Relaxed structures from a DFT study of O on As's site at the Ga core of the 90° Shockley partial in GaAs (F-43m)

They can include metastable forms and reference structures, such as a clean host or a free molecule. Learned potentials proposed many of the starting structures, and made any amorphous part.

The defect in the dipole's cell (As287Ga288O, charge +1), relaxed in r2SCAN:
576
Lattice="19.6274 -19.6999 0.0151 21.968 19.6999 -0.0305 0 0 16.0337" pbc="T T T"
As 20.435 -16.822 0.013
Ga 22.724 -15.988 0.012
As 15.682 -13.537 0.013
As 22.622 -13.533 0.008
Ga 18.003 -12.714 0.013
As 10.984 -10.263 0.026
As 17.973 -10.254 0.01
Ga 20.292 -9.435 0.006
As 20.329 -6.976 0.004
Ga 15.72 -6.16 0.002
Ga 29.508 -6.198 0.016
Ga 8.642 -6.1 0.023
Ga 22.645 -6.149 0
As 22.765 -3.689 -0.003
As 29.565 -3.741 0.01
As 8.576 -3.58 0.025
Ga 3.828 -2.856 0.022
Ga 18.208 -2.872 -0.004
As 18.515 -0.426 -0.002
Ga 1.113 0.422 0.032
Ga 8.091 0.546 0.014
As 35.446 2.823 0.005
As 21.131 2.872 -0.01
Ga 16.598 3.71 -0.008
Ga 23.465 3.712 -0.01
Ga 37.759 3.706 -0.01
As 30.599 6.101 0.032
As 16.685 6.154 -0.003
As 23.581 6.168 -0.005
Ga 32.938 6.946 0.002
Ga 18.983 6.973 -0.007
Ga 25.913 6.985 0.001
As 12.14 9.425 -0.016
As 19.017 9.424 0
As 25.96 9.452 -0.001
Ga 14.436 10.21 0.023
Ga 21.316 10.258 -0.007
Ga 28.29 10.277 0.013
As 21.287 12.716 -0.009
As 28.279 12.758 -0.001
Ga 16.695 13.464 -0.011
Ga 23.591 13.545 -0.01
As 23.491 16.001 -0.018
Ga 18.857 16.798 -0.019
As 3.461 -0.409 0.099
Ga 13.761 0.539 0.114
Ga 30.582 3.615 0.085
As 14.411 12.648 0.066
Ga 31.877 -3.017 0.215
As 32.433 -0.627 0.726
Ga 11.348 0.592 0.894
As 34.728 -0.619 1.742
As 28.787 -0.474 1.946
Ga 24.314 0.428 1.93
As 10.909 2.897 1.855
As 16.985 -16.818 2.014
Ga 19.289 -15.985 2.019
As 19.171 -13.533 2.015
As 26.04 -13.479 1.992
Ga 14.474 -12.756 2.02
Ga 21.476 -12.712 2.012
As 14.471 -10.275 2.017
As 21.441 -10.258 2.008
As 28.304 -10.234 1.992
Ga 30.618 -9.503 1.999
Ga 9.815 -9.41 2.034
Ga 16.806 -9.443 2.018
Ga 23.741 -9.426 2.007
As 30.61 -7.077 2.006
As 16.849 -6.974 2.023
As 23.771 -6.975 2.003
As 9.834 -6.913 2.032
Ga 12.203 -6.152 1.986
Ga 19.186 -6.155 2.011
Ga 26.076 -6.169 1.999
As 12.312 -3.665 1.981
As 19.309 -3.695 2.017
As 26.167 -3.713 1.995
As 5.067 -3.647 2.025
Ga 35.111 -3.038 2.008
Ga 21.645 -2.858 1.999
Ga 28.472 -2.932 2.011
Ga 14.726 -2.816 1.976
As 15.071 -0.382 1.99
As 21.955 -0.409 1.981
Ga 4.728 0.442 2.043
Ga 17.403 0.409 1.992
Ga 39.278 0.43 1.976
As 4.241 2.879 1.999
As 17.689 2.859 1.994
As 24.625 2.874 1.984
Ga 34.155 3.567 2.01
Ga 19.999 3.694 1.994
Ga 27 3.669 1.995
Ga 6.478 3.788 1.973
Ga 13.164 3.774 1.956
As 20.117 6.149 1.997
As 27.082 6.138 2
As 34.101 6.067 1.998
As 13.249 6.202 1.989
Ga 29.431 6.937 2.041
Ga 8.694 7.041 1.957
Ga 15.554 6.963 2.002
Ga 22.428 6.987 1.998
As 15.575 9.403 2.02
As 22.475 9.447 1.999
As 29.461 9.427 2.018
Ga 17.866 10.229 2.004
Ga 24.792 10.278 2.001
As 17.835 12.679 2.004
As 24.779 12.742 1.995
Ga 20.12 13.519 1.995
Ga 27.099 13.587 2.007
As 20.014 15.973 1.984
Ga 22.295 16.815 1.982
As 21.967 19.271 1.991
Ga 32.896 -6.303 2.113
Ga 7.389 -2.747 2.091
As 31.706 2.77 2.138
As 32.859 -3.872 2.239
As 7.171 -0.286 2.15
Ga 31.033 0.395 2.453
As 11.594 -0.352 3.466
As 38.084 -0.434 3.918
Ga 27.639 0.405 3.9
Ga 35.698 0.411 3.882
As 14.248 2.853 3.944
Ga 9.835 3.788 3.913
As 9.841 6.223 3.933
As 20.444 -16.826 4.018
Ga 22.733 -15.993 4.025
As 15.678 -13.548 4.021
As 22.619 -13.543 4.015
Ga 18.001 -12.723 4.018
Ga 24.904 -12.708 4.013
As 10.982 -10.271 4.033
As 17.975 -10.264 4.017
As 24.864 -10.265 4.009
Ga 27.158 -9.465 4.002
Ga 13.312 -9.42 4.022
Ga 20.293 -9.441 4.012
As 20.331 -6.984 4.01
As 27.159 -7.035 4.005
As 13.345 -6.936 4.023
Ga 29.471 -6.332 4.009
Ga 22.643 -6.151 4.006
Ga 15.693 -6.115 4.022
Ga 8.669 -6.017 4.042
As 29.463 -3.917 3.999
As 36.244 -3.772 4.03
As 22.76 -3.696 4.001
As 15.782 -3.646 4.037
Ga 3.808 -2.867 4.018
Ga 18.159 -2.85 4.015
Ga 25.074 -2.873 3.996
Ga 11.145 -2.72 3.953
As 3.497 -0.41 3.996
As 18.449 -0.403 4.041
As 25.338 -0.42 3.969
Ga 1.16 0.423 3.985
Ga 13.901 0.388 3.984
Ga 20.819 0.42 4.002
As 28.141 2.828 4.022
As 21.13 2.868 3.994
As 35.417 2.854 3.998
As 7.551 3.004 3.996
Ga 16.549 3.672 3.989
Ga 23.468 3.7 3.99
Ga 37.757 3.694 3.982
As 16.666 6.128 4.003
As 23.584 6.162 3.996
Ga 32.938 6.935 4.012
Ga 12.131 7.006 3.993
Ga 18.968 6.955 3.999
Ga 25.917 6.984 4
As 12.129 9.434 4.003
As 19.01 9.408 4.003
As 25.966 9.455 4.001
Ga 14.438 10.186 4.032
Ga 21.308 10.249 4.002
Ga 28.297 10.294 4.014
As 21.281 12.706 3.998
As 28.307 12.779 4.005
Ga 16.692 13.476 4.016
Ga 23.583 13.536 3.996
As 23.477 15.992 3.985
Ga 18.859 16.814 3.98
As 8.695 -3.511 4.052
Ga 30.565 3.607 4.133
As 30.592 6.094 4.074
As 14.426 12.617 4.075
Ga 31.673 -3.044 4.243
Ga 8.053 0.622 4.322
As 31.153 -0.64 4.771
Ga 10.297 0.595 5.316
As 28.848 -0.622 5.759
As 34.782 -0.484 5.929
Ga 39.269 0.416 5.927
As 10.933 2.915 5.891
As 16.964 -16.83 6.018
Ga 19.276 -16.001 6.022
As 19.163 -13.545 6.024
As 26.04 -13.498 6.026
Ga 14.51 -12.713 6.028
Ga 21.47 -12.724 6.022
As 21.433 -10.268 6.018
As 28.31 -10.262 5.997
As 14.49 -10.246 6.022
Ga 30.612 -9.488 6.024
Ga 9.815 -9.403 6.036
Ga 16.82 -9.428 6.018
Ga 23.732 -9.439 6.012
As 30.607 -7.057 6.034
As 16.858 -6.967 6.013
As 23.757 -6.99 6.012
As 9.827 -6.911 6.038
Ga 19.191 -6.151 6.011
Ga 26.061 -6.198 6.011
Ga 12.167 -6.055 6.019
As 26.128 -3.752 6.009
As 5.001 -3.705 6.021
As 19.314 -3.695 6.005
As 12.217 -3.565 6.016
Ga 28.428 -3.027 5.984
Ga 21.648 -2.86 6.003
Ga 35.086 -2.949 6.018
Ga 7.301 -2.817 6.032
As 21.951 -0.412 5.998
Ga 17.249 0.419 6.045
Ga 24.28 0.439 5.986
As 4.229 2.876 6.019
As 17.665 2.858 5.999
As 24.605 2.883 6.002
Ga 13.217 3.713 5.962
Ga 19.988 3.682 5.996
Ga 26.965 3.696 5.998
Ga 34.235 3.684 6.04
Ga 6.487 3.765 6.026
As 20.11 6.141 6.003
As 34.154 6.147 6.015
As 13.252 6.16 5.984
As 27.069 6.157 6.012
Ga 8.707 6.999 5.958
Ga 15.549 6.955 6.011
Ga 22.423 6.972 6
Ga 29.414 6.967 6.05
As 15.575 9.396 6.034
As 22.465 9.43 6.004
As 29.454 9.445 6.025
Ga 17.869 10.218 6.008
Ga 24.78 10.253 6.005
As 17.846 12.664 6.008
As 24.752 12.712 6.001
Ga 20.124 13.528 6
Ga 27.066 13.541 6.003
As 20.019 15.987 5.988
Ga 22.302 16.826 5.989
As 22.005 19.287 5.961
Ga 32.903 -6.295 6.089
Ga 14.62 -2.776 6.052
As 6.741 -0.412 6.111
Ga 4.468 0.414 6.066
As 32.873 -3.86 6.171
As 14.829 -0.322 6.152
As 31.906 2.821 6.152
Ga 32.554 0.44 6.461
As 10.215 -0.377 7.651
Ga 10.815 -2.765 7.928
As 25.49 -0.416 7.928
Ga 27.888 0.419 7.892
Ga 35.942 0.386 7.882
Ga 9.863 3.769 7.912
As 20.432 -16.828 8.032
Ga 22.719 -15.995 8.031
As 15.683 -13.54 8.032
As 22.623 -13.538 8.026
Ga 18.004 -12.715 8.029
Ga 24.904 -12.675 8.018
As 10.981 -10.257 8.043
As 17.973 -10.254 8.025
As 24.879 -10.232 8.016
Ga 13.311 -9.414 8.022
Ga 20.291 -9.435 8.021
Ga 27.185 -9.437 8.001
As 20.328 -6.975 8.019
As 27.205 -6.989 8.013
As 13.352 -6.936 8.002
Ga 29.509 -6.202 8.031
Ga 8.594 -6.118 8.041
Ga 15.702 -6.137 8.014
Ga 22.643 -6.146 8.015
As 36.238 -3.797 8.005
As 8.51 -3.661 8.043
As 15.822 -3.681 8.003
As 22.763 -3.687 8.01
As 29.567 -3.743 8.026
Ga 3.813 -2.867 8.037
Ga 18.181 -2.864 8.009
Ga 25.082 -2.858 8.005
As 18.487 -0.418 7.991
As 38.244 -0.438 7.967
Ga 1.115 0.415 8.048
Ga 20.819 0.423 7.985
As 35.448 2.821 8.022
As 7.623 2.876 7.998
As 21.122 2.869 8.003
As 28.177 2.858 7.98
As 14.333 2.987 8.003
Ga 16.619 3.74 8.01
Ga 23.456 3.706 8.004
Ga 37.761 3.702 8.008
As 30.598 6.103 8.048
As 9.839 6.202 7.956
As 16.7 6.177 8.017
As 23.573 6.161 8.01
Ga 12.136 6.978 7.986
Ga 18.994 6.985 8.01
Ga 25.904 6.973 8.017
Ga 32.937 6.952 8.019
As 12.134 9.409 7.999
As 19.021 9.432 8.016
As 25.945 9.435 8.015
Ga 14.431 10.202 8.038
Ga 21.318 10.261 8.009
Ga 28.27 10.257 8.03
As 21.284 12.716 8.007
As 28.248 12.722 8.015
Ga 16.694 13.461 8.006
Ga 23.586 13.541 8.007
As 23.479 15.996 7.999
Ga 18.861 16.796 7.997
As 3.458 -0.417 8.111
Ga 7.921 0.398 8.078
Ga 30.581 3.617 8.101
As 14.409 12.642 8.082
Ga 31.878 -3.019 8.231
Ga 13.845 0.608 8.302
As 32.436 -0.628 8.743
Ga 11.609 0.617 9.401
As 34.732 -0.62 9.758
As 12.236 -3.547 9.894
Ga 24.312 0.43 9.94
As 10.956 2.95 9.913
As 16.986 -16.822 10.033
Ga 19.289 -15.988 10.036
As 19.172 -13.536 10.031
As 26.045 -13.505 10.005
Ga 14.472 -12.752 10.035
Ga 21.476 -12.714 10.027
As 14.47 -10.268 10.026
As 21.441 -10.259 10.022
As 28.307 -10.257 10.001
Ga 30.617 -9.508 10.013
Ga 9.817 -9.395 10.05
Ga 16.805 -9.438 10.029
Ga 23.74 -9.424 10.018
As 30.609 -7.081 10.021
As 16.846 -6.97 10.027
As 23.77 -6.973 10.017
As 9.832 -6.9 10.037
Ga 19.182 -6.153 10.022
Ga 26.076 -6.168 10.011
Ga 12.174 -6.037 9.971
As 5.033 -3.669 10.049
As 19.308 -3.692 10.019
As 26.167 -3.712 10.008
Ga 35.113 -3.04 10.024
Ga 21.643 -2.854 10.01
Ga 28.472 -2.931 10.025
Ga 14.683 -2.813 9.993
As 28.785 -0.473 9.959
As 21.954 -0.406 9.983
Ga 17.481 0.41 10.04
Ga 39.286 0.427 9.996
As 4.238 2.872 10.019
As 17.701 2.865 10.013
As 24.624 2.875 9.998
Ga 34.155 3.568 10.026
Ga 20.006 3.698 10.014
Ga 27 3.67 10.011
Ga 6.489 3.754 9.974
Ga 13.204 3.824 9.984
As 27.082 6.139 10.016
As 34.1 6.069 10.014
As 13.267 6.24 10.013
As 20.121 6.152 10.015
Ga 8.702 7.011 9.956
Ga 15.572 6.984 10.021
Ga 22.429 6.986 10.016
As 15.583 9.419 10.039
As 22.471 9.444 10.016
As 29.462 9.429 10.033
Ga 17.873 10.239 10.022
Ga 24.786 10.27 10.018
As 17.838 12.686 10.023
As 24.766 12.732 10.015
Ga 20.123 13.523 10.014
Ga 27.083 13.569 10.02
As 20.016 15.976 10.004
Ga 22.297 16.816 10.004
As 21.977 19.272 10.017
Ga 32.895 -6.305 10.129
Ga 7.349 -2.789 10.081
As 15.189 -0.407 10.068
Ga 4.669 0.428 10.095
Ga 29.432 6.941 10.058
As 7.063 -0.334 10.241
As 31.705 2.771 10.154
As 32.86 -3.874 10.256
Ga 31.031 0.396 10.467
As 11.665 -0.305 11.822
Ga 11.158 -2.709 11.935
As 38.083 -0.433 11.936
Ga 27.638 0.405 11.914
Ga 35.698 0.412 11.897
Ga 9.849 3.81 11.935
As 20.443 -16.825 12.039
Ga 22.732 -15.993 12.039
As 15.678 -13.548 12.033
As 22.618 -13.542 12.031
Ga 18.001 -12.722 12.032
Ga 24.903 -12.706 12.015
As 10.983 -10.267 12.046
As 17.975 -10.263 12.028
As 24.864 -10.263 12.018
Ga 27.159 -9.466 12.005
Ga 13.308 -9.405 12.023
Ga 20.293 -9.44 12.025
As 20.33 -6.982 12.022
As 27.159 -7.035 12.015
As 13.34 -6.912 11.991
Ga 29.471 -6.332 12.023
Ga 15.698 -6.124 12.033
Ga 22.643 -6.149 12.019
Ga 8.676 -6.014 12.044
As 29.462 -3.917 12.014
As 36.244 -3.771 12.049
As 15.798 -3.661 12.027
As 22.76 -3.693 12.012
As 8.706 -3.504 12.044
Ga 3.807 -2.871 12.046
Ga 18.176 -2.854 12.024
Ga 25.074 -2.872 12.009
As 25.335 -0.418 11.982
Ga 1.154 0.422 12.028
Ga 14.016 0.383 12.045
Ga 20.869 0.422 12.028
As 28.141 2.829 12.039
As 14.269 2.86 11.969
As 21.142 2.873 12.014
As 35.417 2.854 12.014
As 7.569 3.004 12.011
Ga 16.565 3.68 12.009
Ga 23.476 3.705 12.008
Ga 37.756 3.694 11.997
As 16.676 6.135 12.023
As 9.842 6.239 11.958
As 23.589 6.166 12.015
Ga 32.939 6.937 12.027
Ga 12.133 7.021 12.013
Ga 18.976 6.959 12.018
Ga 25.921 6.987 12.017
As 12.129 9.446 12.022
As 19.013 9.412 12.021
As 25.969 9.458 12.018
Ga 21.311 10.251 12.021
Ga 28.3 10.298 12.028
As 21.281 12.708 12.018
As 28.311 12.783 12.019
Ga 16.694 13.479 12.035
Ga 23.583 13.536 12.017
As 23.476 15.991 12.012
Ga 18.859 16.815 12
As 3.486 -0.415 12.063
As 18.522 -0.412 12.073
Ga 30.565 3.608 12.149
As 30.593 6.096 12.091
Ga 14.441 10.192 12.051
As 14.427 12.621 12.094
Ga 31.672 -3.044 12.258
Ga 8.041 0.622 12.358
As 31.151 -0.639 12.786
Ga 10.191 0.702 13.607
As 28.845 -0.621 13.775
As 34.78 -0.483 13.944
Ga 39.26 0.418 13.948
As 16.963 -16.827 14.035
Ga 19.275 -15.997 14.04
As 19.162 -13.542 14.04
As 26.036 -13.474 14.034
Ga 14.51 -12.713 14.037
Ga 21.469 -12.72 14.036
As 21.432 -10.265 14.033
As 14.49 -10.246 14.024
As 28.306 -10.238 14.011
Ga 30.612 -9.477 14.042
Ga 16.822 -9.434 14.032
Ga 23.732 -9.437 14.023
As 16.863 -6.974 14.025
As 23.756 -6.988 14.025
As 9.84 -6.909 14.045
Ga 19.196 -6.156 14.027
Ga 26.061 -6.198 14.023
Ga 12.197 -6.111 14.022
As 26.127 -3.752 14.023
As 5.034 -3.688 14.045
As 19.324 -3.7 14.019
As 12.291 -3.594 13.975
Ga 28.427 -3.026 13.999
Ga 21.657 -2.862 14.021
Ga 35.084 -2.946 14.035
Ga 7.342 -2.793 14.015
As 21.975 -0.414 14.03
Ga 24.296 0.44 14.011
As 4.236 2.884 14.035
As 17.681 2.863 14.019
As 24.611 2.885 14.021
As 10.927 3.006 13.956
Ga 13.234 3.731 13.979
Ga 20.002 3.689 14.016
Ga 26.969 3.699 14.017
Ga 6.483 3.794 14.024
As 20.117 6.146 14.022
As 34.154 6.147 14.03
As 13.255 6.174 14.002
As 27.073 6.161 14.03
Ga 8.698 7.03 13.967
Ga 15.553 6.961 14.027
Ga 22.43 6.978 14.019
As 22.472 9.437 14.023
As 29.458 9.45 14.041
Ga 17.872 10.22 14.026
Ga 24.789 10.262 14.023
As 17.847 12.666 14.026
As 24.766 12.723 14.02
Ga 20.124 13.529 14.02
Ga 27.083 13.556 14.017
As 20.018 15.987 14.008
Ga 22.3 16.827 14.012
As 21.99 19.286 13.99
Ga 9.82 -9.409 14.053
As 30.607 -7.049 14.052
Ga 32.904 -6.29 14.107
Ga 14.707 -2.801 14.062
Ga 4.501 0.425 14.114
Ga 17.345 0.42 14.07
Ga 34.234 3.684 14.056
Ga 29.418 6.969 14.068
As 15.578 9.402 14.052
As 32.871 -3.857 14.188
As 6.801 -0.393 14.193
As 14.955 -0.356 14.156
As 31.905 2.821 14.168
Ga 32.551 0.44 14.476
O 9.939 0.204 15.629
Ga 27.892 0.418 15.912
Ga 35.935 0.387 15.899
Ga 24.9 -12.664 16.033
As 24.877 -10.224 16.031
Ga 13.322 -9.443 16.036
Ga 27.181 -9.427 16.02
As 13.37 -6.97 16.017
As 27.203 -6.981 16.03
As 36.236 -3.795 16.021
As 15.853 -3.704 16.03
Ga 11.007 -3.265 16.006
Ga 25.084 -2.861 16.024
As 25.497 -0.418 15.953
As 38.234 -0.438 15.985
Ga 20.84 0.423 16.016
As 14.302 2.938 16.013
As 28.179 2.857 15.998
As 7.62 2.973 16.011
Ga 9.853 3.881 15.954
As 9.833 6.286 15.979
Ga 12.145 6.999 16.005
